Relaxed surfaces of ZnTiNb2O8 (P2)

Miller indices refer to the conventional cell with roughly a = 4.7 Å, b = 5.7 Å, c = 5.0 Å, beta = 90.3°. A slab's termination, or an adsorbate's site, needn't be the most stable one. Unless it was free, the lattice is the bulk crystal's, which may come from another functional.

A (11-1) slab (8 Nb, 32 O, 4 Ti and 4 Zn atoms), relaxed in r2SCAN with the first 19 atoms held:
48
Lattice="6.8403 0 0 -3.2008 6.6202 0 0 0 25.9482" pbc="T T F"
Zn 0 0.01 11.245
Nb 5.24 3.296 11.23
O 1.658 6.058 11.345
Nb 3.42 0.599 11.598
O 3.734 4.399 11.552
Ti 1.82 4.017 11.662
O -0.095 4.099 12.051
O 2.022 2.255 12.321
O 4.818 2.016 12.718
O 0.277 0.211 13.23
O 2.924 0.105 13.407
O 1.982 4.698 13.613
Nb 1.6 1.545 14.15
Zn 0 4.879 14.165
O -1.982 4.307 14.265
O 0.095 2.647 14.472
Nb 3.42 5.468 14.518
Ti 5.021 2.265 14.582
O 3.106 2.348 14.971
O 0.536 3.586 7.416
O 3.128 3.507 7.465
O 5.362 1.551 7.696
Zn 3.499 1.695 8.231
O 1.548 1.101 8.297
Nb 2.045 4.679 8.265
O 0.354 6.016 8.304
Nb -0.063 2.242 8.529
O 3.507 5.796 8.843
Ti -1.369 5.878 8.887
O -1.259 3.951 9.411
O 1.628 3.735 9.844
O 3.827 1.925 10.315
O -0.353 1.808 10.477
O -1.257 6.408 10.682
O 5.258 0.571 15.286
O 1.223 0.268 15.639
O 0.341 5.09 16.039
O 2.962 5.005 16.346
O 5.188 3.037 16.687
Zn 3.135 3.051 16.939
Nb 1.734 6.468 17.264
Nb -0.178 4.001 17.39
Ti 1.447 0.453 17.477
O 3.333 0.986 17.518
O 1.218 2.637 17.489
O 6.441 0.586 18.039
O -1.43 5.43 18.117
O 1.172 5.186 18.451

A (100) slab (12 Nb, 48 O, 6 Ti and 6 Zn atoms), relaxed in r2SCAN with the first 28 atoms held:
72
Lattice="4.9839 0 0 0 11.3549 0 0 0 28.7994" pbc="T T F"
Zn 0.011 0.012 12.063
Ti 2.503 3.663 12.063
Zn 0.011 5.689 12.063
Ti 2.503 9.34 12.063
O 1.718 5.25 13.14
O 1.718 10.928 13.14
O 4.101 3.933 13.158
O 4.101 9.611 13.158
O 1.647 2.49 13.276
O 1.647 8.168 13.276
O 4.105 1.205 13.42
O 4.105 6.883 13.42
Nb 2.509 0.698 14.4
Nb 0.017 2.822 14.4
Nb 2.509 6.375 14.4
Nb 0.017 8.499 14.4
O 0.913 1.205 15.379
O 0.913 6.883 15.379
O 3.371 2.49 15.524
O 3.371 8.168 15.524
O 0.917 3.933 15.641
O 0.917 9.611 15.641
O 3.3 5.25 15.66
O 3.3 10.928 15.66
Zn 0.023 0.012 16.736
Ti 2.515 3.663 16.736
Zn 0.023 5.689 16.736
Ti 2.515 9.34 16.736
Zn 4.971 11.19 8.335
O 1.466 8.197 8.424
O 1.526 2.289 8.528
O 0.961 4.763 8.499
O 4.161 9.496 8.505
O 1.867 11.03 8.485
O 4.086 1.438 8.612
O 3.53 4.037 8.63
O 3.705 6.742 8.703
Ti 2.467 9.479 9.239
Nb 0.089 3.112 9.359
Nb 2.486 5.398 9.355
Nb 4.971 7.852 9.586
Nb 2.49 1.143 9.834
O 0.961 6.596 10.549
O 0.851 1.203 10.74
O 1.102 9.403 10.731
O 3.433 2.534 10.842
O 3.465 8.38 10.782
O 3.223 10.95 10.803
O 1.033 3.912 10.886
O 3.334 5.176 11.051
O 1.684 10.853 17.749
O 3.984 9.589 17.914
O 1.553 2.702 18.017
O 1.795 5.272 17.997
O 1.585 8.212 17.958
O 3.916 3.725 18.069
O 4.167 6.88 18.06
O 4.056 0.918 18.25
Nb 2.528 6.82 18.966
Nb 0.046 2.174 19.213
Nb 4.928 8.789 19.44
Nb 2.532 11.076 19.445
Ti 2.551 3.802 19.561
O 1.313 1.064 20.096
O 0.932 7.115 20.188
O 1.488 9.715 20.169
O 0.856 3.819 20.295
O 3.151 5.352 20.315
O 3.491 7.966 20.271
O 4.057 10.441 20.301
O 3.551 2.519 20.375
Zn 0.047 5.512 20.464

A (111) slab (8 Nb, 32 O, 4 Ti and 4 Zn atoms), relaxed in r2SCAN with the first 21 atoms held:
48
Lattice="6.8238 0 0 3.1921 6.6244 0 0 0 26.8944" pbc="T T F"
O 6.462 3.166 11.352
Zn 6.824 0.01 11.792
Nb 1.596 3.298 11.778
O 3.553 2.861 11.861
Nb 3.412 0.598 12.146
O 1.578 1.228 12.083
Ti 5.008 4.018 12.211
O 5.246 0.838 12.732
O 6.317 5.506 12.817
O 3.699 5.252 13.24
O 8.226 3.467 13.654
O 5.422 3.275 13.972
O 3.27 1.408 14.278
Nb 5.228 1.539 14.703
Zn 6.824 4.876 14.718
O 7.185 1.102 14.787
O 8.402 6.094 15.008
Ti 1.816 2.26 15.136
Nb 3.412 5.464 15.071
O 3.125 3.748 15.743
O 5.246 5.704 15.658
O 7.031 2.119 7.311
O 2.142 0.185 8.294
O 2.919 5.061 8.42
O 4.736 3.066 8.775
Nb 6.664 2.446 8.94
O 6.809 4.657 8.864
Nb 4.826 5.197 8.904
Zn 3.188 1.83 9.001
Ti 8.374 5.701 9.401
O 6.21 0.691 9.702
O 1.647 2.682 9.8
O 3.78 0.406 10.341
O 4.622 5.297 10.757
O 8.711 5.072 11.1
O 7.28 3.516 16.103
O 5.101 1.764 16.593
O 1.909 1.607 16.975
O 3.248 6.012 17.26
Zn 3.404 3.915 17.755
Nb 5.296 6.483 17.836
Ti 5.561 0.51 17.855
Nb 6.968 3.326 17.934
O 5.318 4.33 18.112
O 7.206 6.306 18.154
O 8.539 3.848 18.669
O 6.311 1.798 18.882
O 1.553 0.16 19.422

A (010) slab (4 Nb, 16 O, 2 Ti and 2 Zn atoms), relaxed in r2SCAN with the first 12 atoms held:
24
Lattice="4.6731 0 0 0.012 4.9838 0 0 0 24.8181" pbc="T T F"
O 1.216 1.632 10.308
O 3.469 3.351 10.308
Nb 2.337 0 10.639
Ti 0.006 2.492 11.48
O 3.58 0.897 11.751
O 1.105 4.087 11.751
O 1.081 1.704 13.067
O 3.605 3.28 13.067
Zn 0 0 13.506
Nb 2.343 2.492 14.193
O 3.318 0.894 14.7
O 1.367 4.09 14.7
O 1.157 1.529 7.428
O 3.528 3.455 7.428
Zn 0 0 7.938
Nb 2.343 2.492 8.43
O 3.337 0.907 9.075
O 1.348 4.077 9.075
O 1.194 1.572 15.952
O 3.492 3.412 15.952
Nb 2.337 0 16.323
Ti 0.006 2.492 16.93
O 3.511 1.077 17.456
O 1.175 3.907 17.456
